Relaxed surfaces of Cr2Mo3O12 (Pbcn)

Miller indices refer to the conventional cell with roughly a = 12.4 Å, b = 8.5 Å, c = 8.4 Å. A slab's termination, or an adsorbate's site, needn't be the most stable one. Unless it was free, the lattice is the bulk crystal's, which may come from another functional.

A (100) slab (8 Cr, 12 Mo and 48 O atoms), relaxed in r2SCAN:
68
Lattice="8.4483 0 0 0 8.5558 0 0 0 27.0687" pbc="T T F"
O 0.776 0.875 6.83
O 4.999 7.685 6.833
O 7.312 2.437 8.185
O 3.087 6.125 8.191
Mo 0.075 1.192 8.329
Mo 4.299 7.369 8.333
O 3.488 0.25 9.024
O 7.711 8.311 9.019
O 3.045 3.865 9.146
O 7.271 4.699 9.143
O 1.353 1.852 9.52
Cr 3.296 2.043 9.533
Cr 7.52 6.52 9.536
O 5.577 6.71 9.524
O 5.159 2.284 9.576
O 0.935 6.281 9.583
Mo 6.482 3.376 10.073
Mo 2.256 5.186 10.079
O 7.613 2.427 11.076
O 3.389 6.13 11.083
O 1.374 4.107 11.174
O 5.602 4.453 11.172
O 3.049 1.904 11.437
O 7.273 6.655 11.441
Cr 1.049 2.198 11.453
Cr 5.273 6.36 11.457
O 0.844 0.27 11.693
O 5.067 8.288 11.7
Mo 4.077 0.863 12.633
Mo 8.304 7.699 12.633
O 0.864 2.409 13.371
O 5.09 6.144 13.374
O 3.065 4.233 13.452
O 7.284 4.314 13.451
O 7.289 0.045 13.617
O 3.06 8.52 13.617
O 5.088 1.869 13.698
O 0.866 6.69 13.695
Mo 8.301 3.415 14.435
Mo 4.08 5.134 14.436
O 5.068 4.008 15.375
O 0.843 4.546 15.368
Cr 5.273 2.08 15.615
O 7.273 2.374 15.631
O 3.049 6.178 15.628
Cr 1.049 6.474 15.612
O 5.598 0.171 15.894
O 1.378 8.381 15.897
O 3.389 1.85 15.993
O 7.613 6.704 15.985
Mo 2.258 0.902 16.995
Mo 6.48 7.648 16.99
O 0.935 1.994 17.493
Cr 7.521 2.235 17.536
O 5.577 2.426 17.549
O 1.353 6.124 17.545
Cr 3.296 6.314 17.532
O 5.159 6.553 17.486
O 7.27 0.413 17.923
O 3.047 8.134 17.926
O 7.712 4.028 18.044
O 3.487 4.523 18.05
Mo 4.299 3.086 18.739
Mo 0.075 5.465 18.735
O 3.087 1.841 18.884
O 7.311 6.709 18.878
O 5 3.403 20.238
O 0.775 5.149 20.235
